Relaxed structures: Pnma PtSi(011) on P63mc CdS(10-10)

3 cells of PtSi(011) on 4 of CdS(10-10), with [01-1] along [0001]; the film is strained by −1.4% and −2.6% in the plane and +2.2% along its normal. The learned potential PET-MAD placed the film on the substrate, for up to three pairs of terminations. DFT then relaxed up to 6 Å on each side of the interface, with the rest of the substrate held and the rest of the film rigid, and the same atoms of each slab alone.

The interface (48 Cd, 48 Pt, 48 S and 48 Si atoms), relaxed in r2SCAN+rVV10:
192
Lattice="0 6.7608 0 -16.597 0 0 0 0 46.08" pbc="T T F"
S -14.522 4.019 6.752
S -10.373 4.019 6.752
S -6.224 4.019 6.752
S -2.075 4.019 6.752
Cd -14.519 6.305 7.504
Cd -10.37 6.305 7.504
Cd -6.221 6.305 7.504
Cd -2.071 6.305 7.504
Cd -12.447 3.365 7.992
Cd -8.298 3.365 7.992
Cd -4.149 3.365 7.992
Cd 0 3.365 7.992
S -16.595 0.775 8.141
S -12.446 0.775 8.141
S -8.297 0.775 8.141
S -4.147 0.775 8.141
S -12.448 4.176 10.458
S -8.298 4.176 10.458
S -4.149 4.176 10.458
S 0 4.176 10.458
Cd -12.448 6.713 10.56
Cd -8.298 6.713 10.56
Cd -4.149 6.713 10.56
Cd 0 6.713 10.56
S -14.522 0.842 11.684
S -10.373 0.842 11.684
S -6.224 0.842 11.684
S -2.075 0.842 11.684
Cd -14.522 3.383 11.684
Cd -10.373 3.383 11.684
Cd -6.224 3.383 11.684
Cd -2.075 3.383 11.684
Cd -14.522 0.003 14.08
Cd -10.373 0.003 14.08
Cd -6.224 0.003 14.08
Cd -2.075 0.003 14.08
S -14.522 4.223 14.08
S -10.373 4.223 14.08
S -6.224 4.223 14.08
S -2.075 4.223 14.08
S -12.448 0.842 15.278
S -8.299 0.842 15.278
S -4.149 0.842 15.278
S 0 0.842 15.278
Cd -12.448 3.383 15.278
Cd -8.299 3.383 15.278
Cd -4.149 3.383 15.278
Cd 0 3.383 15.278
Cd -12.448 0.003 17.673
Cd -8.299 0.003 17.673
Cd -4.149 0.003 17.673
Cd 0 0.003 17.673
S -12.448 4.223 17.673
S -8.299 4.223 17.673
S -4.149 4.223 17.673
S 0 4.223 17.673
S -14.522 0.842 18.871
S -10.373 0.842 18.871
S -6.224 0.842 18.871
S -2.075 0.842 18.871
Cd -14.522 3.383 18.871
Cd -10.373 3.383 18.871
Cd -6.224 3.383 18.871
Cd -2.075 3.383 18.871
Cd -14.522 0.003 21.267
Cd -10.373 0.003 21.267
Cd -6.224 0.003 21.267
Cd -2.075 0.003 21.267
S -14.522 4.223 21.267
S -10.373 4.223 21.267
S -6.224 4.223 21.267
S -2.075 4.223 21.267
Cd -4.146 3.23 22.212
S -0.018 0.779 22.446
Cd -16.572 3.292 22.396
Cd -12.442 3.335 22.353
Cd -8.312 3.286 22.43
S -12.459 0.842 22.501
S -4.141 0.758 22.519
S -8.276 0.77 22.569
S -12.481 4.487 24.591
S -0.213 4.154 24.702
S -8.333 4.284 24.726
Cd -0.208 6.64 24.839
Cd -3.992 6.639 24.893
Cd -12.642 0.226 25.023
Cd -8.174 0.01 25.127
Cd -14.537 3.824 25.819
S -4.008 4.247 25.759
S -10.395 1.114 25.935
S -14.856 1.171 25.906
S -5.944 1.086 26.018
Cd -10.612 3.805 26.06
S -2.091 0.592 26.309
Cd -1.588 3.092 26.596
Cd -6.957 3.55 26.673
Si -4.05 4.57 27.931
Si -10.202 1.185 28.14
Si -4.976 1.193 28.052
Si -15.615 1.254 28.065
Si -9.345 4.671 28.127
Si -14.929 4.625 28.158
Pt -2.968 6.608 28.697
Pt -0.156 3.225 28.945
Pt -5.723 3.245 29.035
Pt -11.173 3.261 28.954
Pt -3.015 2.696 29.14
Pt -8.407 6.633 29.086
Pt -0.109 6.078 29.229
Pt -13.947 6.642 29.151
Pt -8.467 2.657 29.259
Pt -11.144 6.048 29.329
Pt -5.647 6.039 29.287
Pt -14.018 2.651 29.374
Si -1.934 4.68 29.916
Si -12.166 1.317 30.048
Si -1.208 1.289 30.026
Si -12.966 4.645 30.068
Si -7.47 4.654 30.15
Si -6.665 1.281 30.15
Si -3.871 6.321 31.006
Si -15.771 2.911 31.146
Si -10.17 2.943 31.129
Si -4.638 2.924 31.158
Si -15.031 6.31 31.197
Si -9.447 6.299 31.201
Pt -2.887 1.532 31.957
Pt -8.435 1.55 32.046
Pt -11.231 4.915 32.046
Pt -5.636 4.94 32.028
Pt -13.982 1.539 32.076
Pt -0.164 4.926 32.056
Pt -11.219 0.998 32.338
Pt -2.878 4.394 32.264
Pt -5.65 0.999 32.408
Pt -0.166 0.988 32.389
Pt -13.987 4.362 32.375
Pt -8.428 4.377 32.428
Si -12.199 2.996 33.274
Si -6.638 3.01 33.274
Si -1.162 2.999 33.265
Si -12.99 6.372 33.267
Si -7.424 6.386 33.285
Si -1.947 6.382 33.261
Si -14.937 1.317 34.248
Si -9.404 1.317 34.248
Si -3.872 1.317 34.248
Si -15.779 4.697 34.25
Si -10.246 4.697 34.25
Si -4.714 4.697 34.25
Pt -13.983 3.334 35.152
Pt -8.451 3.334 35.152
Pt -2.918 3.334 35.152
Pt -11.201 6.715 35.153
Pt -5.668 6.715 35.153
Pt -0.136 6.715 35.153
Pt -11.198 2.79 35.514
Pt -5.665 2.79 35.514
Pt -0.133 2.79 35.514
Pt -13.986 6.17 35.513
Pt -8.454 6.17 35.513
Pt -2.922 6.17 35.513
Si -12.964 1.409 36.401
Si -7.431 1.409 36.401
Si -1.899 1.409 36.401
Si -12.219 4.791 36.4
Si -6.687 4.791 36.4
Si -1.154 4.791 36.4
Si -14.97 3.079 37.459
Si -9.438 3.079 37.459
Si -3.905 3.079 37.459
Si -15.751 6.458 37.463
Si -10.219 6.458 37.463
Si -4.687 6.458 37.463
Pt -11.254 1.696 38.261
Pt -5.722 1.696 38.261
Pt -0.19 1.696 38.261
Pt -13.935 5.074 38.263
Pt -8.403 5.074 38.263
Pt -2.871 5.074 38.263
Pt -13.989 1.112 38.532
Pt -8.457 1.112 38.532
Pt -2.925 1.112 38.532
Pt -11.2 4.495 38.531
Pt -5.668 4.495 38.531
Pt -0.136 4.495 38.531
Si -13.041 3.138 39.382
Si -7.509 3.138 39.382
Si -1.977 3.138 39.382
Si -12.143 6.519 39.389
Si -6.61 6.519 39.389
Si -1.078 6.519 39.389

The strained slab of Pnma PtSi(011) alone (48 Pt and 48 Si atoms), relaxed in r2SCAN+rVV10:
96
Lattice="0 6.7608 0 -16.597 0 0 0 0 25.6" pbc="T T F"
Si -15.755 1.227 7.101
Si -10.223 1.227 7.101
Si -4.69 1.227 7.101
Si -14.912 4.607 7.102
Si -9.38 4.607 7.102
Si -3.848 4.607 7.102
Pt -11.177 3.244 8.078
Pt -5.644 3.244 8.077
Pt -0.112 3.244 8.077
Pt -13.959 6.623 8.078
Pt -8.427 6.623 8.078
Pt -2.894 6.623 8.078
Pt -13.995 2.637 8.285
Pt -8.463 2.637 8.285
Pt -2.93 2.637 8.285
Pt -11.141 6.018 8.285
Pt -5.608 6.018 8.285
Pt -0.076 6.018 8.285
Si -12.172 1.259 9.065
Si -6.64 1.259 9.065
Si -1.107 1.259 9.065
Si -12.963 4.639 9.065
Si -7.43 4.639 9.065
Si -1.898 4.639 9.065
Si -15.675 2.91 10.168
Si -10.143 2.91 10.168
Si -4.611 2.91 10.168
Si -14.992 6.29 10.169
Si -9.46 6.29 10.169
Si -3.927 6.289 10.169
Pt -13.947 1.513 11.079
Pt -8.415 1.513 11.079
Pt -2.883 1.513 11.079
Pt -11.186 4.894 11.082
Pt -5.654 4.894 11.081
Pt -0.122 4.894 11.082
Pt -11.194 0.971 11.391
Pt -5.661 0.971 11.391
Pt -0.129 0.971 11.391
Pt -13.94 4.351 11.39
Pt -8.408 4.351 11.39
Pt -2.876 4.351 11.39
Si -12.173 2.973 12.294
Si -6.641 2.973 12.294
Si -1.109 2.973 12.294
Si -12.961 6.354 12.294
Si -7.429 6.354 12.294
Si -1.896 6.354 12.294
Si -14.912 1.288 13.274
Si -9.379 1.288 13.274
Si -3.847 1.288 13.274
Si -15.754 4.667 13.276
Si -10.221 4.667 13.276
Si -4.689 4.667 13.276
Pt -13.958 3.305 14.178
Pt -8.426 3.305 14.178
Pt -2.893 3.305 14.178
Pt -11.176 6.686 14.179
Pt -5.643 6.686 14.179
Pt -0.111 6.686 14.179
Pt -11.173 2.76 14.54
Pt -5.64 2.76 14.54
Pt -0.108 2.76 14.54
Pt -13.961 6.14 14.539
Pt -8.429 6.14 14.539
Pt -2.897 6.14 14.539
Si -12.939 1.379 15.427
Si -7.406 1.379 15.427
Si -1.874 1.379 15.427
Si -12.194 4.761 15.426
Si -6.662 4.761 15.426
Si -1.129 4.761 15.426
Si -14.945 3.049 16.485
Si -9.413 3.049 16.485
Si -3.88 3.049 16.485
Si -15.726 6.429 16.489
Si -10.194 6.429 16.489
Si -4.662 6.429 16.489
Pt -11.229 1.666 17.288
Pt -5.697 1.666 17.288
Pt -0.165 1.666 17.288
Pt -13.91 5.045 17.289
Pt -8.378 5.045 17.289
Pt -2.846 5.045 17.289
Pt -13.964 1.083 17.558
Pt -8.432 1.083 17.558
Pt -2.9 1.083 17.558
Pt -11.175 4.465 17.557
Pt -5.643 4.465 17.557
Pt -0.111 4.465 17.557
Si -13.016 3.108 18.408
Si -7.484 3.108 18.408
Si -1.952 3.108 18.408
Si -12.118 6.49 18.415
Si -6.585 6.49 18.415
Si -1.053 6.49 18.415
